Relaxed crystal structures

Cd2SiO4 (R-3), relaxed in r2SCAN:
{"group": "R-3", "cell": {"a": 14.465, "c": 9.883}, "sites": [["Cd", "18f", 0.0515, 0.2095, 0.0929], ["Cd", "18f", 0.0359, 0.2407, 0.4259], ["Si", "18f", 0.0383, 0.2278, 0.7545], ["O", "18f", 0.0358, 0.3355, 0.7983], ["O", "18f", 0.065, 0.1748, 0.8832], ["O", "18f", 0.1153, 0.2469, 0.6227], ["O", "18f", 0.1412, 0.2286, 0.2822]]}

Cd2GeO4 (R-3), relaxed in r2SCAN:
{"group": "R-3", "cell": {"a": 14.645, "c": 10.09}, "sites": [["Cd", "18f", 0.0581, 0.2121, 0.0919], ["Cd", "18f", 0.0399, 0.2469, 0.4221], ["Ge", "18f", 0.0459, 0.2324, 0.7551], ["O", "18f", 0.0382, 0.3424, 0.8112], ["O", "18f", 0.0674, 0.1693, 0.8881], ["O", "18f", 0.1252, 0.2557, 0.6133], ["O", "18f", 0.1435, 0.2324, 0.2819]]}

Zn2SnO4 (R-3), relaxed in r2SCAN:
{"group": "R-3", "cell": {"a": 14.301, "c": 9.204}, "sites": [["Zn", "18f", 0.0712, 0.2504, 0.0831], ["Zn", "18f", 0.0331, 0.2085, 0.395], ["Sn", "18f", 0.0517, 0.266, 0.7512], ["O", "18f", -0.0032, 0.3475, 0.6248], ["O", "18f", 0.1432, 0.2398, 0.9023], ["O", "18f", 0.1154, 0.2358, 0.5731], ["O", "18f", 0.1248, 0.2086, 0.2427]]}
